Relaxed structures from a DFT study of Os on Mo's site in free-standing monolayer 2H-MoS2

They can include metastable forms and reference structures, such as a clean host or a free molecule. Learned potentials proposed many of the starting structures, and made any amorphous part.

A slab (Mo35OsS72), relaxed in HSE06:
108
Lattice="18.902 0 0 -9.451 16.3696 0 0 0 19" pbc="T T F"
S 15.673 1.86 7.943
S -1.597 4.55 7.934
S -3.122 12.711 7.949
S -7.757 15.387 7.897
S 4.709 15.471 7.934
S -0.067 1.703 8.031
S 3.14 1.793 7.955
S 6.295 1.809 7.951
S 9.434 1.817 7.952
S 12.561 1.823 7.953
S 1.552 4.499 7.954
S 4.712 4.53 7.955
S 7.861 4.547 7.953
S 11.005 4.555 7.953
S 14.149 4.574 7.953
S -3.152 7.276 7.95
S 0.002 7.254 7.957
S 3.147 7.256 7.956
S 6.295 7.275 7.953
S 9.44 7.282 7.953
S 12.59 7.285 7.952
S -4.711 9.991 7.951
S -1.56 9.99 7.952
S 1.587 9.993 7.953
S 4.737 10.01 7.956
S 7.88 10.017 7.955
S 11.028 10.007 7.951
S -6.259 12.699 7.951
S 0.016 12.72 7.952
S 3.166 12.735 7.958
S 9.464 12.747 7.955
S 6.327 12.77 7.955
S -4.68 15.435 7.951
S -1.561 15.448 7.951
S 1.57 15.455 7.95
S 7.939 15.57 8.03
Mo 15.659 0.081 9.5
Mo 1.551 2.684 9.5
Mo 4.717 2.707 9.5
Mo 7.861 2.725 9.5
Mo 10.997 2.734 9.501
Mo 14.122 2.756 9.5
Mo 17.207 2.762 9.5
Mo -0.014 5.426 9.5
Mo 3.133 5.428 9.5
Mo -3.158 5.467 9.5
Mo 6.287 5.453 9.5
Mo 9.434 5.462 9.501
Mo 12.578 5.472 9.501
Mo -4.725 8.182 9.501
Mo -1.573 8.174 9.501
Mo 1.578 8.171 9.5
Mo 4.725 8.181 9.5
Mo 7.869 8.192 9.5
Mo 11.017 8.193 9.501
Mo -6.285 10.895 9.501
Mo -3.133 10.899 9.501
Mo 0.014 10.901 9.501
Mo 3.16 10.911 9.5
Mo 6.313 10.936 9.5
Mo 9.461 10.925 9.5
Mo -7.816 13.627 9.5
Mo -4.688 13.616 9.5
Mo -1.558 13.628 9.501
Mo 1.583 13.639 9.501
Mo 4.741 13.662 9.5
Mo 7.899 13.679 9.5
Os -9.195 16.217 9.5
Mo -6.263 16.319 9.5
Mo -3.13 16.359 9.5
Mo -0.001 16.364 9.501
Mo 3.134 16.364 9.5
S -0.067 1.703 10.969
S 3.14 1.793 11.045
S 9.433 1.817 11.049
S 12.561 1.823 11.048
S 1.552 4.499 11.046
S 4.712 4.53 11.045
S 7.861 4.547 11.048
S 11.005 4.555 11.048
S 14.149 4.574 11.048
S 0.002 7.254 11.043
S 3.148 7.256 11.045
S 6.294 7.275 11.048
S 9.44 7.282 11.048
S 12.59 7.285 11.049
S -1.56 9.989 11.049
S 1.587 9.992 11.048
S 4.737 10.01 11.045
S 7.88 10.017 11.045
S 0.016 12.72 11.049
S 3.166 12.735 11.043
S 9.464 12.747 11.046
S 6.327 12.77 11.046
S 7.939 15.57 10.97
S 6.295 1.809 11.05
S 15.674 1.86 11.057
S -1.597 4.55 11.066
S -3.152 7.276 11.051
S -4.711 9.991 11.05
S 11.028 10.007 11.05
S -6.259 12.699 11.05
S -3.122 12.711 11.053
S -7.757 15.387 11.103
S -4.68 15.435 11.05
S -1.561 15.448 11.05
S 1.571 15.455 11.051
S 4.709 15.471 11.067

A slab (Mo35OsS72), relaxed in HSE06:
108
Lattice="18.902 0 0 -9.451 16.3696 0 0 0 19" pbc="T T F"
S 3.228 1.865 7.943
S 1.596 4.555 7.935
S 7.754 15.39 7.897
S -4.708 15.475 7.933
S 0.067 1.708 8.03
S 6.341 1.827 7.954
S 9.468 1.821 7.955
S 12.606 1.813 7.955
S 15.761 1.797 7.957
S -1.553 4.504 7.956
S 14.189 4.534 7.958
S 4.753 4.579 7.955
S 7.896 4.559 7.956
S 11.041 4.55 7.956
S -3.147 7.26 7.958
S -0.001 7.259 7.96
S 3.152 7.281 7.954
S 6.311 7.289 7.956
S 9.461 7.286 7.955
S 12.607 7.278 7.954
S -4.737 10.013 7.956
S -1.586 9.996 7.956
S 1.561 9.994 7.957
S 4.71 9.995 7.956
S 7.873 10.011 7.953
S 11.021 10.02 7.955
S -3.165 12.739 7.958
S -0.015 12.724 7.956
S 3.122 12.715 7.954
S 6.257 12.702 7.954
S -6.327 12.773 7.953
S 9.436 12.75 7.955
S 4.678 15.438 7.955
S -1.569 15.459 7.952
S 1.561 15.451 7.955
S -7.939 15.574 8.028
Mo 3.243 0.084 9.498
Mo -1.551 2.688 9.501
Mo 7.904 2.738 9.503
Mo 11.041 2.729 9.504
Mo 14.185 2.711 9.503
Mo 1.694 2.766 9.5
Mo 4.779 2.759 9.501
Mo -3.133 5.432 9.502
Mo 0.013 5.43 9.502
Mo 3.157 5.472 9.503
Mo 6.324 5.476 9.503
Mo 9.468 5.466 9.503
Mo 12.614 5.457 9.503
Mo -4.726 8.185 9.501
Mo -1.579 8.175 9.503
Mo 1.573 8.177 9.504
Mo 4.724 8.186 9.505
Mo 7.884 8.197 9.503
Mo 11.033 8.196 9.502
Mo -6.313 10.94 9.499
Mo -3.161 10.915 9.501
Mo -0.014 10.905 9.504
Mo 3.133 10.902 9.506
Mo 6.285 10.899 9.504
Mo 9.441 10.929 9.501
Mo -1.583 13.643 9.502
Mo 1.557 13.631 9.506
Mo 4.688 13.62 9.505
Mo 7.816 13.63 9.501
Mo -7.899 13.682 9.498
Mo -4.742 13.666 9.499
Os 9.195 16.221 9.497
Mo 6.261 16.323 9.503
Mo -3.134 16.368 9.501
Mo 0 16.368 9.504
Mo 3.13 16.362 9.505
S 0.067 1.705 10.967
S 6.34 1.826 11.049
S 15.762 1.798 11.048
S -1.553 4.502 11.047
S 14.189 4.535 11.048
S 4.752 4.577 11.05
S -3.148 7.26 11.046
S -0.003 7.257 11.046
S 12.607 7.279 11.05
S -4.738 10.014 11.045
S -1.589 9.996 11.05
S 11.022 10.021 11.046
S -3.168 12.739 11.044
S -6.328 12.774 11.044
S 9.439 12.752 11.045
S -7.94 15.574 10.965
S 9.468 1.821 11.052
S 12.607 1.814 11.054
S 3.227 1.862 11.056
S 1.596 4.553 11.068
S 7.896 4.559 11.051
S 11.041 4.551 11.051
S 3.151 7.279 11.055
S 6.312 7.289 11.052
S 9.462 7.286 11.05
S 1.56 9.993 11.054
S 4.711 9.995 11.055
S 7.875 10.011 11.053
S -0.018 12.724 11.053
S 3.122 12.716 11.058
S 6.261 12.703 11.054
S 4.681 15.439 11.055
S 7.76 15.392 11.103
S -4.71 15.474 11.066
S -1.572 15.459 11.053
S 1.56 15.452 11.055

A slab (Mo35OsS72, charge -1, net moment 1 μB), relaxed in HSE06:
108
Lattice="18.902 0 0 -9.451 16.3696 0 0 0 19" pbc="T T F"
S 15.695 1.853 7.949
S -1.582 4.545 7.941
S 1.557 4.564 7.931
S -4.709 9.986 7.95
S -1.563 9.998 7.95
S -6.258 12.691 7.949
S -3.123 12.713 7.947
S 0.011 12.726 7.95
S -7.758 15.368 7.896
S 1.566 15.458 7.949
S 4.698 15.466 7.931
S 3.127 1.789 7.968
S 6.286 1.813 7.954
S 9.433 1.818 7.953
S 12.57 1.823 7.955
S 4.706 4.54 7.96
S 7.859 4.546 7.955
S 11.009 4.552 7.954
S 14.16 4.569 7.955
S -3.146 7.274 7.951
S -0.001 7.275 7.957
S 3.148 7.281 7.954
S 6.292 7.277 7.953
S 9.44 7.278 7.953
S 12.595 7.279 7.952
S 1.582 10.005 7.951
S 4.73 10.016 7.953
S 7.874 10.012 7.955
S 11.028 10.001 7.951
S 3.157 12.738 7.955
S 9.454 12.735 7.956
S 6.313 12.76 7.951
S -4.687 15.434 7.952
S -1.566 15.451 7.951
S 7.901 15.544 8.016
S -0.027 1.668 8.065
Mo 15.646 0.067 9.5
Mo 4.711 2.715 9.501
Mo 7.859 2.725 9.5
Mo 11.001 2.733 9.5
Mo 1.572 2.791 9.502
Mo 14.136 2.752 9.501
Mo 17.234 2.754 9.502
Mo -3.148 5.465 9.501
Mo -0.009 5.453 9.502
Mo 3.132 5.464 9.501
Mo 6.285 5.456 9.5
Mo 9.435 5.459 9.5
Mo 12.584 5.467 9.5
Mo -4.721 8.178 9.499
Mo -1.574 8.186 9.5
Mo 1.577 8.19 9.5
Mo 4.724 8.194 9.5
Mo 7.867 8.189 9.499
Mo 11.019 8.187 9.499
Mo -6.282 10.887 9.498
Mo -3.134 10.901 9.499
Mo 0.009 10.91 9.499
Mo 3.155 10.918 9.499
Mo 6.303 10.932 9.499
Mo 9.457 10.916 9.499
Mo -7.822 13.603 9.499
Mo -4.687 13.614 9.499
Mo -1.56 13.631 9.499
Mo 1.576 13.643 9.499
Mo 4.731 13.659 9.499
Mo 7.878 13.663 9.499
Os -9.245 16.121 9.501
Mo -6.273 16.301 9.501
Mo -3.136 16.358 9.5
Mo -0.004 16.366 9.499
Mo 3.13 16.362 9.499
S -0.027 1.667 10.939
S 3.128 1.788 11.034
S 6.287 1.812 11.047
S 9.433 1.818 11.047
S 12.569 1.822 11.045
S 4.707 4.541 11.042
S 7.859 4.547 11.046
S 11.009 4.552 11.046
S 14.159 4.57 11.046
S -3.147 7.275 11.05
S -0.001 7.276 11.044
S 3.148 7.282 11.047
S 6.292 7.278 11.047
S 9.44 7.279 11.046
S 12.594 7.28 11.047
S -4.71 9.987 11.048
S -1.563 9.999 11.049
S 1.582 10.006 11.048
S 4.731 10.016 11.046
S 7.875 10.013 11.043
S 11.028 10.002 11.046
S -6.258 12.69 11.048
S 0.011 12.727 11.048
S 3.158 12.738 11.043
S 9.454 12.734 11.042
S 6.313 12.76 11.047
S -4.687 15.432 11.047
S -1.566 15.451 11.048
S 1.565 15.457 11.05
S 7.9 15.543 10.983
S 15.694 1.851 11.053
S -1.582 4.546 11.063
S 1.558 4.564 11.072
S -3.123 12.713 11.051
S -7.758 15.366 11.104
S 4.697 15.465 11.067

A slab (Mo35OsS72, charge -1, net moment 1 μB), relaxed in HSE06:
108
Lattice="18.902 0 0 -9.451 16.3696 0 0 0 19" pbc="T T F"
S 3.204 1.855 7.948
S -1.561 4.566 7.93
S 1.579 4.551 7.939
S 3.121 12.716 7.948
S 7.755 15.371 7.896
S -4.701 15.468 7.932
S -1.568 15.461 7.949
S 6.329 1.825 7.955
S 9.465 1.821 7.953
S 12.613 1.816 7.953
S 15.772 1.792 7.966
S 11.04 4.549 7.955
S 14.193 4.543 7.959
S 4.739 4.573 7.954
S 7.89 4.555 7.954
S -3.151 7.284 7.953
S -0.002 7.279 7.956
S 3.144 7.278 7.951
S 6.305 7.283 7.953
S 9.459 7.282 7.954
S 12.607 7.28 7.953
S -4.734 10.019 7.953
S -1.585 10.009 7.951
S 1.56 10.002 7.951
S 4.707 9.99 7.951
S 7.872 10.004 7.952
S 11.024 10.016 7.956
S -3.16 12.741 7.956
S -0.014 12.73 7.951
S 6.256 12.694 7.951
S 9.444 12.738 7.957
S -6.317 12.763 7.952
S 4.684 15.436 7.953
S -7.902 15.547 8.015
S 1.563 15.454 7.951
S 0.023 1.672 8.063
Mo 9.452 0 9.5
Mo 3.254 0.069 9.5
Mo 7.898 2.735 9.5
Mo 11.04 2.728 9.5
Mo 14.188 2.718 9.5
Mo -1.575 2.793 9.5
Mo 1.664 2.76 9.5
Mo 4.762 2.756 9.5
Mo -3.135 5.466 9.5
Mo 0.006 5.457 9.5
Mo 3.145 5.469 9.5
Mo 6.315 5.47 9.5
Mo 9.464 5.462 9.5
Mo 12.614 5.459 9.5
Mo -4.727 8.197 9.5
Mo -1.58 8.193 9.5
Mo 1.571 8.189 9.5
Mo 4.718 8.181 9.5
Mo 7.88 8.19 9.5
Mo 11.032 8.192 9.5
Mo -6.306 10.936 9.5
Mo -3.157 10.921 9.5
Mo -0.012 10.914 9.5
Mo 3.132 10.904 9.5
Mo 6.279 10.891 9.5
Mo 9.442 10.919 9.5
Mo -1.579 13.646 9.5
Mo 1.558 13.634 9.5
Mo 4.685 13.618 9.5
Mo 7.819 13.607 9.5
Mo -7.881 13.667 9.5
Mo -4.734 13.662 9.5
Os 9.243 16.125 9.5
Mo 6.269 16.304 9.5
Mo -3.133 16.364 9.5
Mo 3.133 16.361 9.5
S 0.023 1.672 10.937
S 6.329 1.825 11.045
S 9.465 1.821 11.047
S 12.613 1.816 11.047
S 15.772 1.792 11.034
S 11.04 4.549 11.045
S 14.193 4.543 11.042
S 4.739 4.573 11.046
S 7.89 4.555 11.046
S -3.151 7.284 11.047
S -0.002 7.279 11.044
S 3.144 7.278 11.049
S 6.305 7.283 11.047
S 9.459 7.281 11.046
S 12.607 7.28 11.047
S -4.734 10.019 11.047
S -1.585 10.009 11.049
S 1.56 10.002 11.049
S 4.707 9.99 11.049
S 7.872 10.004 11.048
S 11.024 10.016 11.044
S -3.16 12.741 11.044
S -0.014 12.73 11.049
S 6.256 12.694 11.049
S 9.444 12.738 11.043
S -6.317 12.763 11.048
S 4.684 15.436 11.047
S -7.902 15.547 10.985
S 1.563 15.454 11.049
S 3.204 1.855 11.052
S -1.561 4.566 11.07
S 1.579 4.551 11.061
S 3.121 12.716 11.052
S 7.755 15.371 11.104
S -4.701 15.468 11.068
S -1.568 15.461 11.05

A slab (Mo35OsS72, charge -2), relaxed in HSE06:
108
Lattice="18.902 0 0 -9.451 16.3696 0 0 0 19" pbc="T T F"
S -1.569 4.529 7.941
S 1.573 4.53 7.941
S -6.273 12.731 7.95
S 0.002 12.717 7.95
S 6.276 12.731 7.95
S -4.66 15.442 7.932
S -1.556 15.449 7.949
S 1.559 15.449 7.949
S 4.663 15.442 7.932
S 3.193 1.827 7.956
S 6.32 1.82 7.957
S 9.453 1.822 7.954
S 12.585 1.821 7.957
S 15.712 1.827 7.956
S 4.731 4.567 7.956
S 7.88 4.558 7.956
S 11.026 4.558 7.956
S 14.174 4.568 7.956
S -3.143 7.272 7.952
S 0.002 7.257 7.959
S 3.146 7.272 7.952
S 6.303 7.289 7.954
S 9.453 7.293 7.955
S 12.602 7.289 7.954
S -4.713 10.002 7.952
S -1.568 9.992 7.951
S 1.571 9.991 7.951
S 4.717 10.002 7.952
S 7.876 10.026 7.958
S 11.029 10.026 7.958
S -3.13 12.718 7.953
S 3.133 12.718 7.953
S 9.453 12.766 7.966
S -7.77 15.471 7.954
S 7.773 15.471 7.953
S 0.002 1.603 8.095
Mo 3.296 0.027 9.5
Mo 15.608 0.026 9.5
Mo 1.643 2.74 9.5
Mo 4.75 2.749 9.5
Mo 7.887 2.736 9.5
Mo 11.019 2.736 9.5
Mo 14.156 2.749 9.5
Mo 17.263 2.74 9.5
Mo 0.002 5.431 9.5
Mo -3.135 5.461 9.5
Mo 3.139 5.461 9.5
Mo 6.306 5.472 9.5
Mo 9.453 5.47 9.5
Mo 12.599 5.472 9.5
Mo -4.716 8.187 9.5
Mo -1.572 8.178 9.5
Mo 1.575 8.178 9.5
Mo 4.72 8.187 9.5
Mo 7.877 8.203 9.5
Mo 11.029 8.203 9.5
Mo -6.281 10.916 9.5
Mo -3.136 10.902 9.5
Mo 0.002 10.901 9.5
Mo 3.139 10.902 9.5
Mo 6.284 10.916 9.5
Mo 9.453 10.939 9.5
Mo -4.692 13.637 9.5
Mo -1.559 13.631 9.5
Mo 1.563 13.631 9.5
Mo 4.696 13.637 9.5
Mo -7.816 13.654 9.5
Mo 7.82 13.654 9.5
Os 9.453 16.015 9.5
Mo -3.118 16.351 9.5
Mo 0.002 16.365 9.5
Mo 3.121 16.352 9.5
S 0.002 1.604 10.906
S 3.193 1.827 11.044
S 6.321 1.82 11.043
S 9.453 1.822 11.046
S 12.585 1.821 11.043
S 15.712 1.827 11.044
S 4.731 4.568 11.044
S 7.88 4.558 11.044
S 11.026 4.558 11.044
S 14.174 4.568 11.044
S -3.143 7.272 11.048
S 0.002 7.257 11.041
S 3.146 7.272 11.048
S 6.303 7.289 11.046
S 9.453 7.293 11.044
S 12.602 7.289 11.045
S -4.713 10.002 11.048
S -1.568 9.992 11.049
S 1.571 9.992 11.049
S 4.717 10.002 11.048
S 7.876 10.026 11.042
S 11.029 10.026 11.042
S -3.13 12.718 11.047
S 3.133 12.718 11.047
S 6.276 12.731 11.05
S 9.453 12.766 11.034
S -7.77 15.471 11.047
S 7.773 15.47 11.047
S -1.569 4.529 11.059
S 1.573 4.53 11.059
S -6.273 12.731 11.05
S 0.002 12.717 11.05
S -4.66 15.442 11.068
S -1.556 15.449 11.051
S 1.559 15.449 11.051
S 4.662 15.442 11.068

A slab (Mo35OsS72, charge +2), relaxed in rev-vdW-DF2:
108
Lattice="19.0201 0 0 -9.5101 16.4719 0 0 0 19" pbc="T T F"
S 0 1.813 7.946
S 3.176 1.834 7.927
S 6.343 1.835 7.928
S 9.51 1.834 7.928
S 12.676 1.835 7.928
S 15.843 1.835 7.927
S -1.586 4.572 7.93
S 1.585 4.572 7.93
S 4.76 4.577 7.928
S 7.927 4.577 7.928
S 11.093 4.577 7.928
S 14.259 4.577 7.928
S -3.173 7.317 7.931
S 0 7.318 7.931
S 3.173 7.317 7.932
S 6.343 7.319 7.929
S 9.51 7.319 7.928
S 12.677 7.32 7.928
S -4.76 10.066 7.931
S -1.587 10.065 7.932
S 1.588 10.065 7.932
S 4.76 10.066 7.931
S 7.927 10.061 7.928
S 11.093 10.061 7.928
S -6.344 12.813 7.93
S -3.173 12.813 7.931
S 0 12.814 7.931
S 3.174 12.814 7.931
S 6.344 12.813 7.93
S 9.51 12.804 7.926
S -7.941 15.566 7.947
S -4.758 15.559 7.93
S -1.587 15.562 7.931
S 1.587 15.562 7.931
S 4.758 15.56 7.93
S 7.94 15.567 7.947
Os -0.001 0.001 9.5
Mo 3.168 0.004 9.5
Mo 6.335 0.007 9.499
Mo 9.51 0.006 9.499
Mo 12.685 0.008 9.499
Mo 15.852 0.005 9.5
Mo 1.587 2.741 9.5
Mo 4.758 2.748 9.499
Mo 7.926 2.748 9.499
Mo 11.093 2.748 9.499
Mo 14.261 2.748 9.499
Mo 17.432 2.741 9.5
Mo 0 5.484 9.5
Mo 3.174 5.483 9.5
Mo 6.343 5.49 9.499
Mo 9.51 5.491 9.499
Mo 12.677 5.491 9.499
Mo 15.845 5.483 9.499
Mo -1.587 8.231 9.499
Mo 1.587 8.232 9.5
Mo 4.76 8.233 9.499
Mo 7.927 8.233 9.499
Mo 11.093 8.233 9.499
Mo 14.26 8.233 9.499
Mo -3.175 10.982 9.499
Mo 0 10.981 9.499
Mo 3.175 10.982 9.499
Mo 6.349 10.982 9.5
Mo 9.51 10.978 9.5
Mo 12.671 10.982 9.5
Mo -4.761 13.73 9.5
Mo -1.588 13.731 9.499
Mo 1.588 13.731 9.499
Mo 4.762 13.731 9.499
Mo 7.931 13.727 9.5
Mo 11.09 13.726 9.5
S 0 1.813 11.054
S 3.177 1.834 11.073
S 6.343 1.835 11.07
S 9.51 1.834 11.07
S 12.676 1.835 11.07
S 15.843 1.835 11.073
S -1.586 4.572 11.069
S 1.585 4.572 11.07
S 4.761 4.576 11.071
S 7.927 4.577 11.07
S 11.092 4.577 11.07
S 14.259 4.577 11.071
S -3.174 7.317 11.067
S 0 7.318 11.068
S 3.173 7.317 11.067
S 6.343 7.319 11.07
S 9.51 7.318 11.07
S 12.677 7.32 11.07
S -4.76 10.065 11.067
S -1.587 10.065 11.067
S 1.587 10.065 11.067
S 4.76 10.066 11.067
S 7.927 10.061 11.071
S 11.093 10.061 11.071
S -6.344 12.812 11.069
S -3.172 12.813 11.068
S 0.001 12.814 11.067
S 3.173 12.814 11.067
S 6.344 12.813 11.069
S 9.51 12.804 11.074
S -7.941 15.566 11.054
S -4.757 15.559 11.07
S -1.586 15.562 11.067
S 1.587 15.562 11.067
S 4.758 15.56 11.069
S 7.94 15.566 11.054

A slab (Mo35OsS72, charge +1, net moment 1 μB), relaxed in rev-vdW-DF2:
108
Lattice="19.0201 0 0 -9.5101 16.4719 0 0 0 19" pbc="T T F"
S 6.357 1.836 7.93
S 9.516 1.832 7.93
S 12.679 1.83 7.93
S 15.849 1.823 7.931
S 3.204 1.85 7.924
S -1.576 4.553 7.933
S 1.592 4.58 7.92
S 4.768 4.588 7.93
S 7.933 4.58 7.93
S 11.099 4.577 7.931
S 14.266 4.57 7.932
S -3.172 7.311 7.933
S -0.002 7.313 7.934
S 3.172 7.32 7.93
S 6.345 7.325 7.93
S 9.514 7.323 7.93
S 12.68 7.321 7.93
S -4.764 10.07 7.933
S -1.592 10.062 7.932
S 1.58 10.061 7.931
S 4.751 10.062 7.931
S 7.924 10.065 7.929
S 11.091 10.07 7.931
S -6.355 12.831 7.932
S -3.178 12.814 7.934
S -0.007 12.809 7.932
S 3.159 12.806 7.93
S 6.324 12.799 7.93
S 9.503 12.814 7.93
S 4.736 15.549 7.931
S 7.876 15.529 7.912
S -4.748 15.56 7.92
S -1.584 15.558 7.931
S 1.579 15.555 7.931
S 0.028 1.774 7.972
S -7.96 15.609 7.972
Mo 3.22 0.037 9.499
Mo 6.343 0.002 9.499
Mo 9.51 0.002 9.5
Mo 12.673 0.001 9.5
Mo 11.099 2.747 9.5
Mo 14.265 2.738 9.5
Mo 17.441 2.724 9.5
Mo 1.642 2.77 9.499
Mo 4.779 2.759 9.499
Mo 7.936 2.75 9.499
Mo 0.006 5.477 9.5
Mo 3.173 5.492 9.499
Mo 6.35 5.498 9.499
Mo 9.516 5.494 9.5
Mo 12.683 5.49 9.5
Mo 15.855 5.475 9.5
Mo -1.588 8.23 9.5
Mo 1.585 8.231 9.499
Mo 4.757 8.235 9.499
Mo 7.929 8.239 9.499
Mo 11.096 8.238 9.5
Mo 14.261 8.234 9.5
Mo -3.177 10.981 9.499
Mo -0.006 10.978 9.5
Mo 3.165 10.977 9.5
Mo 6.337 10.975 9.5
Mo 9.504 10.985 9.499
Mo 12.669 10.993 9.499
Mo -4.764 13.738 9.499
Mo -1.59 13.729 9.5
Mo 1.579 13.725 9.5
Mo 4.743 13.719 9.5
Mo 7.902 13.722 9.5
Mo 11.079 13.742 9.499
Os 9.383 16.399 9.5
Mo 6.325 16.454 9.5
S 0.028 1.774 11.028
S -7.96 15.609 11.027
S 6.357 1.835 11.069
S 9.516 1.832 11.069
S 12.679 1.83 11.071
S 15.849 1.823 11.07
S 3.205 1.85 11.074
S -1.576 4.553 11.067
S 1.592 4.58 11.079
S 4.768 4.588 11.069
S 7.933 4.58 11.068
S 11.099 4.577 11.069
S 14.266 4.571 11.068
S -3.171 7.312 11.066
S -0.002 7.313 11.065
S 3.172 7.32 11.068
S 6.345 7.325 11.069
S 9.513 7.323 11.069
S 12.68 7.321 11.069
S -4.764 10.07 11.066
S -1.592 10.062 11.067
S 1.579 10.061 11.067
S 4.751 10.061 11.068
S 7.924 10.065 11.07
S 11.091 10.07 11.067
S -6.355 12.831 11.066
S -3.178 12.814 11.065
S -0.007 12.809 11.068
S 3.159 12.805 11.07
S 6.324 12.799 11.069
S 9.503 12.814 11.069
S 4.736 15.549 11.07
S 7.877 15.529 11.088
S -4.748 15.56 11.078
S -1.585 15.558 11.068
S 1.579 15.555 11.069

A slab (Mo35OsS72), relaxed in rev-vdW-DF2:
108
Lattice="19.0201 0 0 -9.5101 16.4719 0 0 0 19" pbc="T T F"
S 6.376 1.837 7.932
S 9.525 1.831 7.933
S 12.685 1.825 7.933
S 15.859 1.809 7.936
S 3.242 1.872 7.922
S -1.564 4.533 7.936
S 1.601 4.583 7.911
S 4.778 4.603 7.931
S 7.942 4.585 7.932
S 11.108 4.578 7.934
S 14.276 4.563 7.937
S -3.168 7.305 7.937
S -0.002 7.305 7.938
S 3.17 7.324 7.929
S 6.348 7.333 7.93
S 9.519 7.329 7.931
S 12.685 7.323 7.933
S -4.767 10.075 7.936
S -1.596 10.059 7.934
S 1.571 10.057 7.932
S 4.742 10.059 7.929
S 7.922 10.073 7.928
S 11.09 10.081 7.934
S -3.184 12.818 7.937
S -0.014 12.805 7.933
S 3.145 12.798 7.929
S 6.304 12.788 7.929
S 9.496 12.83 7.932
S -6.366 12.852 7.934
S 1.573 15.55 7.932
S 4.716 15.539 7.932
S 7.816 15.495 7.869
S -4.74 15.568 7.911
S -1.581 15.556 7.931
S 0.065 1.726 8.008
S -7.983 15.666 8.006
Mo 9.511 -0.002 9.502
Mo 3.264 0.077 9.499
Mo 11.108 2.746 9.502
Mo 14.272 2.728 9.503
Mo 17.457 2.704 9.502
Mo 1.698 2.788 9.5
Mo 4.804 2.773 9.499
Mo 7.95 2.753 9.501
Mo -3.155 5.466 9.502
Mo 0.014 5.466 9.501
Mo 3.173 5.502 9.499
Mo 6.359 5.508 9.499
Mo 9.524 5.499 9.5
Mo 12.691 5.49 9.502
Mo -4.756 8.236 9.501
Mo -1.588 8.227 9.501
Mo 1.583 8.23 9.5
Mo 4.754 8.238 9.498
Mo 7.932 8.247 9.498
Mo 11.1 8.246 9.499
Mo -6.354 11.007 9.499
Mo -3.18 10.983 9.5
Mo -0.012 10.974 9.501
Mo 3.156 10.972 9.499
Mo 6.326 10.969 9.498
Mo 9.498 10.996 9.498
Mo -1.591 13.728 9.501
Mo 1.57 13.719 9.501
Mo 4.723 13.708 9.5
Mo 7.872 13.724 9.499
Mo -4.769 13.751 9.5
Mo 11.07 13.766 9.498
Os 9.259 16.326 9.5
Mo 6.311 16.427 9.501
Mo -3.158 16.468 9.5
Mo 3.153 16.466 9.502
S 0.066 1.725 10.993
S -7.983 15.665 10.992
S 6.375 1.837 11.068
S 9.524 1.832 11.07
S 12.684 1.825 11.073
S 15.86 1.809 11.068
S 3.243 1.872 11.077
S -1.563 4.533 11.067
S 1.603 4.583 11.089
S 4.778 4.603 11.067
S 7.941 4.586 11.067
S 11.106 4.579 11.069
S 14.276 4.563 11.067
S -3.168 7.306 11.066
S -0.001 7.305 11.064
S 3.172 7.324 11.069
S 6.348 7.333 11.067
S 9.518 7.331 11.067
S 12.684 7.324 11.068
S -4.768 10.076 11.065
S -1.596 10.06 11.068
S 1.572 10.057 11.068
S 4.743 10.059 11.068
S 7.922 10.073 11.068
S 11.089 10.082 11.064
S -3.185 12.818 11.063
S -0.014 12.804 11.069
S 3.146 12.797 11.072
S 6.305 12.787 11.069
S 9.496 12.829 11.064
S -6.367 12.852 11.064
S 1.572 15.549 11.072
S 4.717 15.537 11.071
S 7.817 15.493 11.131
S -4.741 15.568 11.089
S -1.582 15.556 11.071
